Relaxed point defects in Li3SbSe4 (Pmn21)

Each is one defect in a periodic cell, named by the atoms that it adds and removes. Nearby atoms may have rearranged, and its site needn't be the most stable one. Unless it was free, the lattice is the bulk crystal's, which may come from another functional.

One interstitial Ag atom (AgLi24Sb8Se32), relaxed in r2SCAN+rVV10 with the lattice free:
65
Lattice="8.3338 7.1792 6.692 0 14.3584 13.384 -16.6676 -14.3945 0.0384" pbc="T T T"
Se -6.208 -4.769 0.744
Se -14.474 -11.951 0.848
Ag -12.499 -10.724 2.531
Li -6.334 -4.906 3.292
Li -4.165 -1.162 3.363
Li -12.499 -8.058 3.477
Li 1.927 2.219 3.457
Se -14.479 -9.654 4.106
Se -6.274 -2.492 4.102
Se -8.319 -6.122 4.197
Se -0.109 1.038 4.201
Li -10.443 -2.329 6.647
Li -6.195 -2.31 6.644
Li -2.115 4.823 6.634
Li 2.183 4.848 6.626
Sb -12.499 -5.892 6.713
Sb -4.165 1.234 6.656
Li -8.384 -6.085 6.756
Li -0.02 1.021 6.784
Se -14.538 -4.726 7.528
Se -10.459 -4.726 7.528
Se -6.209 2.416 7.478
Se -2.121 2.416 7.478
Se 0.023 5.881 7.484
Se 4.169 6.151 7.486
Se -8.328 -1.382 7.55
Se -4.165 -1.109 7.586
Li -12.499 -1.073 10.035
Li -6.358 2.303 10.018
Li -1.971 2.303 10.018
Sb 0.042 5.904 9.982
Li -4.165 6.004 10.044
Li 2.11 9.538 10.032
Li 6.228 9.538 10.032
Sb -8.36 -1.328 10.068
Se -14.493 -2.445 10.844
Se -10.504 -2.445 10.844
Se -6.324 4.741 10.79
Se -2.006 4.741 10.79
Se -8.345 1.057 10.889
Se -4.165 1.488 10.918
Se 0.113 8.217 10.893
Se 4.169 8.395 10.853
Sb -12.499 1.148 13.324
Li -10.468 4.869 13.336
Li -6.22 4.85 13.339
Sb -4.165 8.398 13.342
Li -2.178 12.027 13.318
Li 2.119 12.003 13.326
Li -8.279 1.094 13.448
Li 0.025 8.2 13.476
Se -2.121 9.59 14.128
Se -10.523 2.408 14.232
Se -8.335 5.798 14.242
Se -4.165 6.06 14.174
Se -0.019 13.06 14.176
Se 4.169 13.234 14.17
Li -1.995 9.452 16.676
Sb -0.038 13.083 16.674
Sb -8.303 5.851 16.76
Li 6.411 16.577 16.841
Se -10.518 4.705 17.49
Se -4.165 8.511 17.542
Se -2.055 11.866 17.486
Se 4.169 15.595 17.512
